Relaxed structures: Cu2ZnGeS4

In Cu2ZnGeS4, one Ge atom in 4 was replaced by B, Sn or Bi. All runs used one cell of 32 atoms, in which the atoms and the lattice relaxed.

B substituting for Ge in Cu2ZnGeS4 (I-4), 1 in 4, spin-polarized, relaxed in r2SCAN (VASP):
{"group": "I-4", "cell": {"a": 7.434, "c": 20.773}, "sites": [["B", "2b", 0, 0, 0.5], ["Cu", "4e", 0, 0, 0.2462], ["Cu", "4f", 0, 0.5, 0.0023], ["Cu", "8g", 0.2399, 0.2467, 0.3784], ["Ge", "2a", 0, 0, 0], ["Ge", "2c", 0, 0.5, 0.25], ["Ge", "2d", 0, 0.5, 0.75], ["S", "8g", 0.0018, 0.7424, 0.1851], ["S", "8g", 0.0043, 0.2189, 0.4469], ["S", "8g", 0.0046, 0.2472, 0.9385], ["S", "8g", 0.0052, 0.7498, 0.689], ["Zn", "8g", 0.2386, 0.7571, 0.3794]]}

B substituting for Ge in Cu2ZnGeS4 (I-4), 1 in 4, spin-polarized, relaxed in PBEsol (VASP):
{"group": "I-4", "cell": {"a": 7.372, "c": 20.714}, "sites": [["B", "2b", 0, 0, 0.5], ["Cu", "4e", 0, 0, 0.2458], ["Cu", "4f", 0, 0.5, 0.002], ["Cu", "8g", 0.2399, 0.2462, 0.3786], ["Ge", "2a", 0, 0, 0], ["Ge", "2c", 0, 0.5, 0.25], ["Ge", "2d", 0, 0.5, 0.75], ["S", "8g", 0.0033, 0.7447, 0.1845], ["S", "8g", 0.005, 0.2202, 0.4471], ["S", "8g", 0.0054, 0.25, 0.9382], ["S", "8g", 0.006, 0.7528, 0.6888], ["Zn", "8g", 0.2384, 0.7567, 0.3793]]}

Sn substituting for Ge in Cu2ZnGeS4 (I-4), 1 in 4, relaxed in r2SCAN (VASP):
{"group": "I-4", "cell": {"a": 7.545, "c": 21.199}, "sites": [["Cu", "4e", 0, 0, 0.2532], ["Cu", "4f", 0, 0.5, 0.5005], ["Cu", "8g", 0.2446, 0.2466, 0.8733], ["Ge", "2a", 0, 0, 0], ["Ge", "2c", 0, 0.5, 0.25], ["Ge", "2d", 0, 0.5, 0.75], ["S", "8g", 0.0032, 0.2457, 0.9387], ["S", "8g", 0.0035, 0.7431, 0.6878], ["S", "8g", 0.0037, 0.2604, 0.4336], ["S", "8g", 0.0041, 0.7492, 0.191], ["Sn", "2b", 0, 0, 0.5], ["Zn", "8g", 0.2458, 0.2465, 0.1268]]}

Sn substituting for Ge in Cu2ZnGeS4 (I-4), 1 in 4, relaxed in PBEsol (VASP):
{"group": "I-4", "cell": {"a": 7.492, "c": 21.102}, "sites": [["Cu", "4e", 0, 0, 0.2531], ["Cu", "4f", 0, 0.5, 0.5005], ["Cu", "8g", 0.245, 0.2468, 0.8733], ["Ge", "2a", 0, 0, 0], ["Ge", "2c", 0, 0.5, 0.25], ["Ge", "2d", 0, 0.5, 0.75], ["S", "8g", 0.0044, 0.7457, 0.6875], ["S", "8g", 0.0045, 0.2484, 0.9383], ["S", "8g", 0.0048, 0.7519, 0.1907], ["S", "8g", 0.0048, 0.263, 0.4333], ["Sn", "2b", 0, 0, 0.5], ["Zn", "8g", 0.246, 0.2464, 0.1266]]}

Bi substituting for Ge in Cu2ZnGeS4 (I-4), 1 in 4, relaxed in r2SCAN (VASP):
{"group": "I-4", "cell": {"a": 7.572, "c": 21.378}, "sites": [["Bi", "2b", 0, 0, 0.5], ["Cu", "4e", 0, 0, 0.2564], ["Cu", "4f", 0, 0.5, 0.5007], ["Cu", "8g", 0.2453, 0.7543, 0.128], ["Ge", "2a", 0, 0, 0], ["Ge", "2c", 0, 0.5, 0.25], ["Ge", "2d", 0, 0.5, 0.75], ["S", "8g", 0.0016, 0.7404, 0.6868], ["S", "8g", 0.0038, 0.2792, 0.4287], ["S", "8g", 0.0038, 0.2447, 0.9384], ["S", "8g", 0.0055, 0.7535, 0.1938], ["Zn", "8g", 0.2397, 0.2449, 0.1277]]}

Bi substituting for Ge in Cu2ZnGeS4 (I-4), 1 in 4, relaxed in PBEsol (VASP):
{"group": "I-4", "cell": {"a": 7.517, "c": 21.277}, "sites": [["Bi", "2b", 0, 0, 0.5], ["Cu", "4e", 0, 0, 0.2563], ["Cu", "4f", 0, 0.5, 0.5018], ["Cu", "8g", 0.2457, 0.7542, 0.1278], ["Ge", "2a", 0, 0, 0], ["Ge", "2c", 0, 0.5, 0.25], ["Ge", "2d", 0, 0.5, 0.75], ["S", "8g", 0.0025, 0.7432, 0.6864], ["S", "8g", 0.0041, 0.2818, 0.4289], ["S", "8g", 0.005, 0.2472, 0.9379], ["S", "8g", 0.007, 0.7561, 0.1934], ["Zn", "8g", 0.2395, 0.2447, 0.1278]]}
